Relaxed structures: Pnma GeSe(001) on I-42d SiO2(001)

3 cells of GeSe(001) on 5 of SiO2(001), with [100] along [120]; the film is strained by +0.2% and −3.8% in the plane and +2.9% along its normal. The learned potential PET-MAD placed the film on the substrate, for up to three pairs of terminations. DFT then relaxed up to 6 Å on each side of the interface, with the rest of the substrate held and the rest of the film rigid, and the same atoms of each slab alone.

The interface (60 Ge, 100 O, 60 Se and 50 Si atoms), relaxed in r2SCAN+rVV10:
270
Lattice="4.8856 9.7713 0 -9.7713 4.8856 0 0 0 56" pbc="T T F"
O -2.706 3.161 6.719
O -7.592 8.046 6.719
O -2.706 8.046 6.719
O 2.179 8.046 6.719
O -2.706 12.932 6.719
Si -7.086 4.274 7.606
Si -2.2 4.274 7.606
Si -7.086 9.159 7.606
Si -2.2 9.159 7.606
Si 2.685 9.16 7.606
O -5.567 4.529 8.021
O -0.682 4.529 8.021
O -5.567 9.415 8.021
O -0.682 9.415 8.021
O 4.204 9.415 8.021
O -7.985 5.303 8.466
O -3.099 5.303 8.466
O 1.787 5.303 8.466
O -3.099 10.188 8.466
O 1.787 10.188 8.466
Si -9.439 5.085 9.145
Si -4.553 5.085 9.145
Si 0.332 5.085 9.145
Si -4.553 9.971 9.145
Si 0.332 9.971 9.145
O -0.257 1.563 9.76
O -5.143 6.449 9.76
O -0.258 6.449 9.76
O -5.143 11.335 9.76
O -0.258 11.335 9.76
O -4.333 3.999 10.32
O 0.553 3.999 10.32
O -4.333 8.884 10.32
O 0.553 8.884 10.32
O -4.333 13.77 10.32
Si -4.828 2.606 10.953
Si 0.057 2.606 10.953
Si -4.828 7.492 10.953
Si 0.057 7.492 10.953
Si -4.828 12.377 10.953
O -1.257 2.931 11.821
O -6.142 7.817 11.821
O -1.257 7.817 11.821
O 3.629 7.817 11.821
O -1.257 12.702 11.821
O -3.687 1.95 11.884
O -8.572 6.836 11.884
O -3.687 6.836 11.884
O 1.199 6.835 11.884
O -3.687 11.721 11.884
Si -2.443 2.443 12.787
Si -7.329 7.329 12.787
Si -2.443 7.329 12.787
Si 2.443 7.329 12.787
Si -2.443 12.214 12.787
O -1.916 1.221 13.699
O -2.97 3.664 13.699
O -6.801 6.107 13.699
O -1.916 6.107 13.699
O 2.97 6.107 13.699
O -7.856 8.55 13.699
O -2.97 8.55 13.699
O 1.916 8.55 13.699
O -1.916 10.993 13.699
O -2.97 13.436 13.699
Si -7.329 4.886 14.611
Si -2.443 4.886 14.611
Si 2.443 4.886 14.611
Si -2.443 9.771 14.611
Si 2.443 9.771 14.611
O -6.107 4.359 15.524
O -1.221 4.359 15.524
O -8.55 5.413 15.524
O -3.664 5.413 15.524
O 1.221 5.413 15.524
O -6.107 9.244 15.524
O -1.221 9.244 15.524
O 3.664 9.244 15.524
O -3.664 10.299 15.524
O 1.221 10.299 15.524
Si 0 0 16.436
Si -4.886 4.886 16.436
Si 0 4.886 16.436
Si -4.886 9.771 16.436
Si 0 9.771 16.436
O -0.527 1.221 17.348
O -4.359 3.664 17.348
O 0.527 3.664 17.348
O -5.413 6.107 17.348
O -0.527 6.107 17.348
O -4.359 8.55 17.348
O 0.527 8.55 17.348
O -5.413 10.993 17.348
O -0.527 10.993 17.348
O -4.359 13.435 17.348
Si -4.886 2.443 18.26
Si 0 2.443 18.26
Si -4.886 7.329 18.26
Si 0 7.329 18.26
Si -4.886 12.214 18.26
O -3.614 6.806 19.096
O 1.246 6.771 19.102
O 3.655 7.871 19.129
O -1.281 12.746 19.092
O -1.218 2.923 19.198
O -8.545 6.814 19.157
O -1.179 7.782 19.25
O -3.688 11.684 19.18
O -3.725 2.15 19.346
O -6.064 7.647 19.337
Si 2.521 7.139 20.004
Si -2.379 12.047 20.037
Si -2.413 7.172 20.093
Si -2.357 2.362 20.192
Si -7.366 7.175 20.191
O -6.696 10.652 20.632
O -1.788 10.666 20.639
O 2.868 10.662 20.763
O -2.039 5.822 20.879
O -7.191 5.855 21.107
O 2.13 8.159 21.166
O -2.824 8.269 21.184
O -7.795 8.353 21.201
O -2.738 13.055 21.237
O -2.388 3.353 21.479
Si -2.552 9.751 21.742
Si 2.415 4.885 21.827
Si 2.225 9.619 21.808
O -3.976 10.422 21.998
Si -7.556 4.637 22.095
Si -2.31 4.843 22.128
O 0.721 9.956 22.267
O 1.115 5.648 22.374
O -3.795 5.008 22.824
O -8.93 4.721 22.949
O -6.262 9.62 23.003
O 3.14 9.597 23.138
O -1.7 9.693 23.116
O -6.336 4.59 23.161
O -5.444 12.146 23.161
O -1.242 5.212 23.278
Si -4.976 10.575 23.262
Si -4.892 3.977 23.377
O -0.085 7.682 23.523
Si -0.165 9.309 23.464
Si 0.139 6.054 23.599
Si -5.304 13.688 23.606
O -4.644 2.556 23.863
O -4.236 10.222 24.626
O 0.741 5.66 25.03
Ge -2.973 11.514 25.202
Ge 0.439 10.312 25.58
Ge 4.099 8.815 25.963
Se -3.307 2.488 26.536
Se -6.482 4.458 26.66
Se 1.776 8.576 26.668
Ge 0.35 6.23 26.771
Se -1.593 10.127 26.792
Se -0.025 1.095 26.88
Se -4.588 11.962 27.152
Ge -5.878 9.647 27.259
Ge -2.826 7.461 27.77
Ge -5.263 3.051 28.214
Ge -1.986 1.427 28.518
Ge -8.144 4.768 28.485
Se 2.173 5.759 28.755
Se -0.858 3.666 29.013
Se -4.004 5.294 29.126
Se -7.256 7.053 29.098
Se -4.239 9.077 29.108
Se -0.972 7.353 29.37
Ge 3.316 7.981 29.588
Ge 0.061 9.603 29.719
Ge -3.017 11.333 29.753
Ge 0.926 3.17 30.787
Ge -5.529 6.419 30.842
Ge -2.236 4.765 30.852
Se -4.903 11.881 31.321
Se 1.675 8.603 31.389
Se -0.143 0.922 31.49
Se -3.4 2.551 31.49
Se -6.657 4.179 31.49
Se -1.589 10.276 31.517
Ge 0.557 6.385 31.989
Ge -2.7 8.013 31.989
Ge -5.957 9.642 31.989
Ge -1.887 1.499 33.226
Ge -5.144 3.128 33.226
Ge -8.401 4.757 33.226
Se 2.302 5.809 33.724
Se -0.955 7.437 33.724
Se -4.212 9.066 33.724
Se -0.779 3.736 33.848
Se -4.036 5.365 33.848
Se -7.293 6.994 33.848
Ge 3.402 8.048 34.34
Ge 0.145 9.677 34.34
Ge -3.112 11.305 34.34
Ge 0.966 3.164 35.581
Ge -2.291 4.792 35.581
Ge -5.548 6.421 35.581
Se 1.661 8.623 36.075
Se -1.596 10.252 36.075
Se -4.853 11.88 36.075
Se -0.143 0.922 36.192
Se -3.4 2.551 36.192
Se -6.657 4.179 36.192
Ge 0.557 6.385 36.69
Ge -2.7 8.013 36.69
Ge -5.957 9.642 36.69
Ge -1.887 1.499 37.928
Ge -5.144 3.128 37.928
Ge -8.401 4.757 37.928
Se 2.302 5.809 38.426
Se -0.955 7.437 38.426
Se -4.212 9.066 38.426
Se -0.779 3.736 38.55
Se -4.036 5.365 38.55
Se -7.293 6.994 38.55
Ge 3.402 8.048 39.041
Ge 0.145 9.677 39.041
Ge -3.112 11.305 39.041
Ge 0.966 3.164 40.283
Ge -2.291 4.792 40.283
Ge -5.548 6.421 40.283
Se 1.661 8.623 40.776
Se -1.596 10.252 40.776
Se -4.853 11.88 40.776
Se -0.143 0.922 40.894
Se -3.4 2.551 40.894
Se -6.657 4.179 40.894
Ge 0.557 6.385 41.392
Ge -2.7 8.013 41.392
Ge -5.957 9.642 41.392
Ge -1.887 1.499 42.63
Ge -5.144 3.128 42.63
Ge -8.401 4.757 42.63
Se 2.302 5.809 43.128
Se -0.955 7.437 43.128
Se -4.212 9.066 43.128
Se -0.779 3.736 43.251
Se -4.036 5.365 43.251
Se -7.293 6.994 43.251
Ge 3.407 8.028 43.831
Ge 0.15 9.656 43.831
Ge -3.107 11.285 43.831
Ge 0.993 3.207 44.968
Ge -2.264 4.835 44.968
Ge -5.521 6.464 44.968
Se -0.134 0.946 45.629
Se -3.391 2.575 45.629
Se -6.648 4.203 45.629
Se 1.652 8.585 45.553
Se -1.606 10.213 45.553
Se -4.863 11.842 45.553
Ge 0.535 6.347 46.206
Ge -2.723 7.976 46.206
Ge -5.98 9.604 46.206
Ge -1.897 1.487 47.333
Ge -5.154 3.115 47.333
Ge -8.411 4.744 47.333
Se -0.749 3.791 47.818
Se -4.006 5.419 47.818
Se -7.263 7.048 47.818
Se 2.344 5.895 47.914
Se -0.913 7.524 47.914
Se -4.17 9.152 47.914
Ge 1.342 3.896 49.211
Ge -1.915 5.525 49.211
Ge -5.172 7.153 49.211

The strained slab of Pnma GeSe(001) alone (60 Ge and 60 Se atoms), relaxed in r2SCAN+rVV10:
120
Lattice="4.8856 9.7713 0 -9.7713 4.8856 0 0 0 38.4" pbc="T T F"
Ge 3.76 8.75 7.347
Ge 0.504 10.379 7.349
Ge -2.754 12.007 7.348
Se -0.119 0.997 8.598
Se -3.375 2.627 8.599
Se -6.632 4.255 8.598
Se 1.693 8.686 8.777
Se -1.564 10.315 8.778
Se -4.822 11.943 8.778
Ge 0.533 6.37 9.2
Ge -2.724 7.999 9.199
Ge -5.981 9.628 9.199
Ge -1.928 1.449 10.323
Ge -5.185 3.078 10.323
Ge -8.443 4.706 10.323
Se -0.81 3.687 10.93
Se -4.067 5.315 10.93
Se 2.286 5.804 10.913
Se -7.324 6.944 10.93
Se -0.971 7.433 10.913
Se -4.228 9.061 10.913
Ge 3.431 8.093 11.551
Ge 0.174 9.722 11.551
Ge -3.083 11.35 11.551
Ge 0.947 3.13 12.667
Ge -2.31 4.758 12.667
Ge -5.567 6.387 12.666
Se 1.653 8.609 13.268
Se -1.603 10.238 13.268
Se -4.861 11.866 13.268
Se -0.159 0.914 13.377
Se -3.417 2.542 13.377
Se -6.674 4.171 13.377
Ge 0.541 6.376 13.876
Ge -2.716 8.005 13.876
Ge -5.973 9.633 13.876
Ge -1.903 1.491 15.114
Ge -5.16 3.119 15.114
Ge -8.418 4.748 15.114
Se 2.286 5.8 15.612
Se -0.972 7.429 15.612
Se -4.229 9.057 15.612
Se -0.795 3.728 15.735
Se -4.052 5.356 15.735
Se -7.309 6.985 15.735
Ge 3.386 8.039 16.227
Ge 0.129 9.668 16.227
Ge -3.128 11.296 16.227
Ge 0.95 3.155 17.468
Ge -2.307 4.784 17.468
Ge -5.564 6.412 17.468
Se 1.645 8.615 17.962
Se -1.612 10.243 17.962
Se -4.869 11.872 17.962
Se -0.159 0.914 18.079
Se -3.417 2.542 18.079
Se -6.674 4.171 18.079
Ge 0.541 6.376 18.578
Ge -2.716 8.005 18.578
Ge -5.973 9.633 18.578
Ge -1.903 1.491 19.816
Ge -5.16 3.119 19.816
Ge -8.418 4.748 19.816
Se 2.286 5.8 20.314
Se -0.972 7.429 20.314
Se -4.229 9.057 20.314
Se -0.795 3.728 20.437
Se -4.052 5.356 20.437
Se -7.309 6.985 20.437
Ge 3.386 8.039 20.929
Ge 0.129 9.668 20.929
Ge -3.128 11.296 20.929
Ge 0.95 3.155 22.17
Ge -2.307 4.784 22.17
Ge -5.564 6.412 22.17
Se 1.645 8.615 22.664
Se -1.612 10.243 22.664
Se -4.869 11.872 22.664
Se -0.159 0.914 22.781
Se -3.417 2.542 22.781
Se -6.674 4.171 22.781
Ge 0.541 6.376 23.28
Ge -2.716 8.005 23.28
Ge -5.973 9.633 23.28
Ge -1.903 1.491 24.517
Ge -5.16 3.119 24.517
Ge -8.418 4.748 24.517
Se 2.286 5.8 25.015
Se -0.972 7.429 25.015
Se -4.229 9.057 25.015
Se -0.795 3.728 25.139
Se -4.052 5.356 25.139
Se -7.309 6.985 25.139
Ge 3.391 8.019 25.718
Ge 0.134 9.648 25.718
Ge -3.124 11.276 25.718
Ge 0.977 3.198 26.855
Ge -2.28 4.827 26.855
Ge -5.538 6.455 26.855
Se 1.635 8.576 27.441
Se -1.622 10.205 27.441
Se -4.879 11.833 27.441
Se -0.15 0.937 27.517
Se -3.407 2.566 27.517
Se -6.664 4.194 27.517
Ge 0.518 6.338 28.093
Ge -2.739 7.967 28.093
Ge -5.996 9.595 28.093
Ge -1.913 1.478 29.22
Ge -5.17 3.106 29.22
Ge -8.427 4.735 29.22
Se -0.765 3.782 29.705
Se -4.022 5.411 29.705
Se -7.279 7.039 29.705
Se 2.328 5.887 29.801
Se -0.929 7.515 29.801
Se -4.187 9.144 29.801
Ge 1.326 3.888 31.099
Ge -1.932 5.516 31.099
Ge -5.189 7.145 31.099
